Relaxed structures from a DFT study of La in place of Ga at the 180° domain wall on (21-30) in wurtzite GaN

They can include metastable forms and reference structures, such as a clean host or a free molecule. Learned potentials proposed many of the starting structures, and made any amorphous part.

The defect with the wall at one place (Ga107LaN108), relaxed in r2SCAN+rVV10:
216
Lattice="10.3488 0 0 0 8.4054 0 -0.0001 2.9988 28.1843" pbc="T T T"
N 2.788 0.244 0.392
N 7.96 0.243 0.391
Ga 4.762 0.26 0.399
Ga 9.935 0.26 0.397
N 0.199 2.028 0.737
Ga 2.174 2.011 0.743
N 5.373 2.029 0.741
Ga 7.348 2.011 0.742
N 2.783 5.658 1.438
Ga 4.761 5.662 1.449
N 7.954 5.657 1.437
Ga 9.934 5.662 1.443
Ga 2.151 7.442 1.743
Ga 7.325 7.441 1.743
N 0.213 7.449 1.751
N 5.388 7.45 1.756
Ga 4.736 2.649 2.444
Ga 9.91 2.649 2.437
N 2.796 2.651 2.45
N 7.97 2.651 2.449
N 0.21 4.44 2.781
Ga 2.152 4.447 2.782
N 5.383 4.44 2.795
Ga 7.324 4.446 2.784
N 2.79 8.052 3.479
Ga 4.736 8.054 3.488
N 7.964 8.051 3.48
Ga 9.91 8.054 3.481
N 0.204 1.443 3.817
Ga 2.151 1.442 3.828
N 5.377 1.446 3.829
Ga 7.324 1.442 3.829
N 2.791 5.049 4.515
Ga 4.735 5.048 4.523
N 7.963 5.048 4.518
Ga 9.909 5.049 4.503
N 0.202 6.845 4.854
Ga 2.152 6.848 4.859
N 5.377 6.848 4.865
Ga 7.325 6.848 4.862
Ga 9.911 2.042 5.543
N 2.79 2.045 5.556
Ga 4.737 2.044 5.559
N 7.963 2.045 5.558
N 0.204 3.841 5.863
Ga 2.151 3.846 5.891
N 5.375 3.844 5.899
Ga 7.32 3.845 5.896
N 2.788 7.449 6.593
Ga 4.736 7.449 6.596
N 7.962 7.448 6.596
Ga 9.911 7.447 6.584
N 0.203 0.839 6.92
Ga 2.15 0.843 6.939
N 5.374 0.843 6.945
Ga 7.323 0.843 6.941
N 2.792 4.447 7.619
Ga 4.737 4.446 7.628
N 7.957 4.447 7.626
Ga 9.904 4.448 7.575
N 0.201 6.232 7.954
Ga 2.15 6.242 7.972
N 5.373 6.245 7.98
Ga 7.319 6.245 7.978
Ga 9.915 1.439 8.648
N 2.784 1.446 8.674
Ga 4.734 1.445 8.677
N 7.965 1.442 8.673
N 0.197 3.254 8.928
N 5.379 3.246 9.013
Ga 7.325 3.244 9.011
Ga 2.142 3.251 8.999
N 2.787 6.842 9.704
Ga 4.735 6.845 9.711
N 7.958 6.839 9.713
Ga 9.905 6.817 9.683
N 0.198 8.596 9.995
Ga 2.144 8.639 10.05
N 5.376 8.645 10.058
Ga 7.322 8.642 10.053
Ga 9.914 3.851 10.648
N 2.8 3.876 10.716
Ga 4.73 3.866 10.731
N 7.955 3.839 10.758
N 0.185 5.648 11.113
Ga 7.329 5.646 11.109
Ga 2.142 5.655 11.1
N 5.382 5.655 11.106
Ga 9.91 9.231 11.698
N 0.317 2.558 11.802
N 2.8 9.217 11.786
Ga 4.73 9.228 11.793
N 7.951 9.258 11.793
Ga 2.205 2.627 12.061
N 5.284 2.646 12.126
Ga 7.221 2.637 12.112
N 2.793 6.274 12.817
Ga 4.726 6.273 12.826
Ga 9.913 6.347 12.838
N 7.957 6.237 12.854
Ga 2.128 8.062 13.189
N 5.383 8.06 13.2
Ga 7.327 8.05 13.187
N 0.177 8.151 13.185
N 2.694 3.25 13.885
Ga 4.696 3.248 13.895
N 7.627 3.236 13.883
La 9.943 3.239 13.876
N 5.291 5.073 14.241
Ga 7.224 5.065 14.249
Ga 2.203 5.125 14.261
N 0.314 5.379 14.299
N 2.794 8.603 14.937
Ga 4.719 8.625 14.949
N 7.958 8.645 14.935
Ga 9.908 8.59 15.009
Ga 2.228 1.992 15.322
N 5.246 2.029 15.293
Ga 7.219 1.997 15.256
N 0.296 1.836 15.506
N 7.949 5.636 15.95
N 2.797 5.677 16
Ga 4.753 5.696 15.98
Ga 9.935 5.708 16.016
Ga 2.144 7.434 16.331
Ga 7.352 7.42 16.309
N 5.385 7.456 16.32
N 0.172 7.442 16.407
N 7.384 2.618 17.093
Ga 5.401 2.659 17.13
Ga 0.323 2.619 17.22
N 2.3 2.662 17.151
Ga 8.014 4.383 17.444
Ga 2.874 4.433 17.481
N 4.848 4.445 17.462
N 9.997 4.398 17.455
N 7.431 8.045 18.149
Ga 0.268 8.078 18.215
N 2.248 8.067 18.17
Ga 5.451 8.059 18.168
Ga 2.892 9.84 18.499
N 4.824 9.842 18.498
Ga 8.044 9.838 18.463
N 9.979 9.848 18.557
Ga 0.286 5.046 19.165
N 7.416 5.041 19.161
N 2.229 5.059 19.181
Ga 5.476 5.052 19.169
N 4.822 6.842 19.518
Ga 8.055 6.839 19.507
N 9.995 6.832 19.538
Ga 2.877 6.852 19.516
N 7.412 10.449 20.207
N 2.238 10.455 20.228
Ga 5.47 10.455 20.224
Ga 0.291 10.456 20.262
Ga 2.877 3.849 20.56
N 4.825 3.849 20.552
Ga 8.054 3.84 20.552
N 10 3.852 20.563
N 7.412 7.443 21.241
Ga 0.291 7.443 21.264
N 2.239 7.45 21.253
Ga 5.466 7.448 21.25
Ga 2.877 9.248 21.601
N 4.826 9.246 21.596
Ga 8.049 9.244 21.589
N 9.997 9.239 21.617
Ga 0.29 4.449 22.291
N 2.237 4.45 22.288
Ga 5.463 4.446 22.283
N 7.411 4.446 22.279
Ga 2.877 6.248 22.632
N 4.825 6.245 22.629
Ga 8.05 6.245 22.627
N 9.997 6.243 22.64
Ga 0.287 9.847 23.34
Ga 5.462 9.848 23.328
N 7.41 9.848 23.322
N 2.237 9.85 23.331
Ga 2.878 3.245 23.663
N 4.824 3.245 23.664
Ga 8.052 3.243 23.658
N 9.998 3.244 23.668
Ga 0.289 6.848 24.363
N 2.236 6.846 24.361
Ga 5.464 6.848 24.357
N 7.41 6.844 24.357
Ga 2.879 8.642 24.703
N 4.824 8.644 24.707
Ga 8.052 8.641 24.698
N 9.997 8.642 24.714
Ga 0.288 3.845 25.401
Ga 5.463 3.845 25.398
N 2.23 3.852 25.392
N 7.404 3.85 25.387
Ga 2.878 5.642 25.744
N 4.818 5.639 25.736
Ga 8.052 5.641 25.741
N 9.992 5.638 25.738
N 2.226 9.247 26.433
N 7.4 9.246 26.429
Ga 0.288 9.255 26.446
Ga 5.463 9.255 26.443
Ga 2.854 11.036 26.737
N 4.833 11.04 26.747
Ga 8.028 11.035 26.734
N 10.006 11.039 26.747
Ga 0.266 6.279 27.443
N 2.241 6.262 27.446
Ga 5.44 6.279 27.443
N 7.415 6.261 27.444
Ga 2.853 8.031 27.787
N 4.828 8.047 27.794
Ga 8.025 8.03 27.785
N 9.999 8.046 27.792

The defect with the wall at one place (Ga107LaN108), relaxed in r2SCAN+rVV10:
216
Lattice="10.3488 0 0 0 8.4054 0 -0.0001 2.9988 28.1843" pbc="T T T"
N 2.786 0.245 0.391
N 7.959 0.245 0.391
Ga 4.76 0.26 0.398
Ga 9.933 0.261 0.397
N 0.197 2.029 0.737
Ga 2.173 2.012 0.741
N 5.371 2.03 0.74
Ga 7.346 2.012 0.742
N 2.781 5.659 1.436
Ga 4.759 5.662 1.448
N 7.953 5.659 1.437
Ga 9.933 5.663 1.443
Ga 2.15 7.443 1.742
Ga 7.324 7.442 1.743
N 0.213 7.45 1.751
N 5.386 7.451 1.756
Ga 4.736 2.65 2.442
Ga 9.91 2.65 2.437
N 2.795 2.652 2.448
N 7.969 2.652 2.449
N 0.21 4.441 2.782
Ga 2.151 4.448 2.782
N 5.383 4.441 2.794
Ga 7.324 4.448 2.784
N 2.79 8.053 3.479
Ga 4.736 8.055 3.487
N 7.964 8.053 3.48
Ga 9.91 8.055 3.481
N 0.204 1.445 3.817
Ga 2.151 1.443 3.827
N 5.377 1.447 3.828
Ga 7.324 1.444 3.829
Ga 4.736 5.049 4.522
N 7.963 5.049 4.518
N 2.791 5.05 4.515
Ga 9.91 5.051 4.505
N 0.203 6.847 4.855
Ga 2.152 6.85 4.859
N 5.377 6.849 4.865
Ga 7.326 6.85 4.862
Ga 9.913 2.044 5.543
N 2.791 2.046 5.555
Ga 4.738 2.046 5.558
N 7.964 2.047 5.558
N 0.206 3.843 5.865
Ga 2.152 3.847 5.892
N 5.377 3.845 5.899
Ga 7.322 3.847 5.897
Ga 9.913 7.449 6.585
N 2.79 7.451 6.593
Ga 4.738 7.451 6.597
N 7.964 7.45 6.596
N 0.205 0.842 6.921
Ga 2.152 0.845 6.938
N 5.377 0.845 6.944
Ga 7.325 0.846 6.941
N 2.794 4.448 7.619
Ga 4.739 4.447 7.628
N 7.96 4.45 7.627
Ga 9.906 4.451 7.578
N 0.204 6.235 7.956
Ga 2.153 6.244 7.972
N 5.375 6.247 7.98
Ga 7.322 6.248 7.979
Ga 9.918 1.443 8.649
N 2.788 1.449 8.674
Ga 4.737 1.447 8.676
N 7.968 1.446 8.674
N 0.2 3.257 8.933
N 5.383 3.248 9.013
Ga 7.328 3.248 9.014
Ga 2.146 3.253 9.001
N 2.791 6.844 9.705
Ga 4.739 6.846 9.712
N 7.962 6.843 9.714
Ga 9.908 6.82 9.685
N 0.202 8.601 9.996
Ga 2.149 8.641 10.049
N 5.381 8.646 10.055
Ga 7.326 8.647 10.054
N 2.804 3.877 10.719
Ga 4.734 3.868 10.732
Ga 9.918 3.856 10.654
N 7.959 3.844 10.761
N 0.189 5.654 11.115
Ga 2.145 5.657 11.101
N 5.386 5.657 11.108
Ga 7.333 5.651 11.111
Ga 9.915 9.234 11.698
N 0.32 2.564 11.813
N 2.805 9.219 11.784
Ga 4.735 9.228 11.79
N 7.958 9.264 11.793
Ga 2.212 2.629 12.067
N 5.291 2.645 12.124
Ga 7.229 2.643 12.12
N 2.796 6.275 12.82
Ga 4.732 6.271 12.832
Ga 9.92 6.344 12.847
N 7.961 6.248 12.857
Ga 2.137 8.066 13.188
N 5.391 8.061 13.194
Ga 7.336 8.063 13.192
N 0.186 8.156 13.189
N 2.699 3.238 13.891
Ga 4.71 3.245 13.89
N 7.636 3.239 13.89
La 9.951 3.214 13.893
N 5.289 5.074 14.247
Ga 7.228 5.069 14.239
Ga 2.203 5.119 14.253
N 0.306 5.364 14.304
N 2.803 8.606 14.933
Ga 4.731 8.616 14.941
N 7.97 8.659 14.937
Ga 9.924 8.583 15.014
N 5.298 2.022 15.303
Ga 7.231 2.021 15.316
Ga 2.215 1.99 15.361
N 0.335 1.825 15.576
N 7.965 5.628 15.967
N 2.808 5.652 16.021
Ga 4.731 5.659 16.018
Ga 9.91 5.678 16.045
Ga 2.148 7.432 16.317
N 5.379 7.437 16.307
Ga 7.351 7.428 16.294
N 0.172 7.421 16.399
N 7.961 2.637 17
N 2.814 2.675 17.044
Ga 4.763 2.68 17.03
Ga 9.957 2.623 17.114
Ga 7.36 4.417 17.346
N 0.187 4.422 17.368
Ga 2.168 4.43 17.358
N 5.392 4.446 17.355
N 7.414 8.031 18.141
Ga 5.439 8.056 18.149
Ga 0.265 8.08 18.199
N 2.24 8.059 18.157
Ga 2.86 9.82 18.517
N 4.838 9.826 18.507
Ga 8 9.803 18.515
N 9.963 9.816 18.596
N 7.428 5.046 19.188
Ga 0.264 5.056 19.215
N 2.239 5.057 19.196
Ga 5.448 5.055 19.2
Ga 2.873 6.841 19.504
N 4.813 6.842 19.509
Ga 8.051 6.833 19.503
N 9.987 6.84 19.535
N 2.229 10.457 20.223
Ga 5.457 10.451 20.214
N 7.393 10.453 20.221
Ga 0.287 10.452 20.255
Ga 2.872 3.849 20.547
Ga 8.047 3.841 20.548
N 4.814 3.841 20.551
N 9.989 3.842 20.57
N 2.234 7.449 21.244
Ga 5.461 7.45 21.244
N 7.407 7.446 21.238
Ga 0.287 7.449 21.262
Ga 2.872 9.244 21.6
N 4.818 9.245 21.595
Ga 8.046 9.242 21.597
N 9.992 9.241 21.623
Ga 0.286 4.447 22.296
N 2.233 4.446 22.284
Ga 5.46 4.444 22.284
N 7.406 4.444 22.28
Ga 2.871 6.246 22.625
N 4.82 6.244 22.622
Ga 8.044 6.245 22.623
N 9.992 6.243 22.636
Ga 0.283 9.847 23.342
Ga 5.457 9.847 23.326
N 7.405 9.848 23.325
N 2.232 9.85 23.328
Ga 2.873 3.245 23.661
N 4.819 3.244 23.662
Ga 8.047 3.244 23.66
N 9.993 3.244 23.67
Ga 0.284 6.848 24.361
N 2.232 6.845 24.356
Ga 5.459 6.847 24.353
N 7.406 6.844 24.354
Ga 2.875 8.641 24.701
N 4.82 8.643 24.705
Ga 8.047 8.64 24.7
N 9.993 8.641 24.715
Ga 0.285 3.845 25.402
Ga 5.459 3.844 25.397
N 2.227 3.851 25.39
N 7.401 3.851 25.389
Ga 2.874 5.642 25.741
N 4.815 5.639 25.733
Ga 8.048 5.642 25.74
N 9.988 5.639 25.737
N 2.223 9.247 26.431
N 7.396 9.247 26.43
Ga 0.285 9.255 26.446
Ga 5.459 9.254 26.441
Ga 2.851 11.035 26.735
N 4.83 11.039 26.745
Ga 8.024 11.035 26.735
N 10.003 11.038 26.747
Ga 0.263 6.28 27.442
N 2.239 6.263 27.444
Ga 5.437 6.279 27.44
N 7.412 6.262 27.443
Ga 2.851 8.031 27.786
N 4.825 8.047 27.793
Ga 8.023 8.031 27.785
N 9.997 8.046 27.792
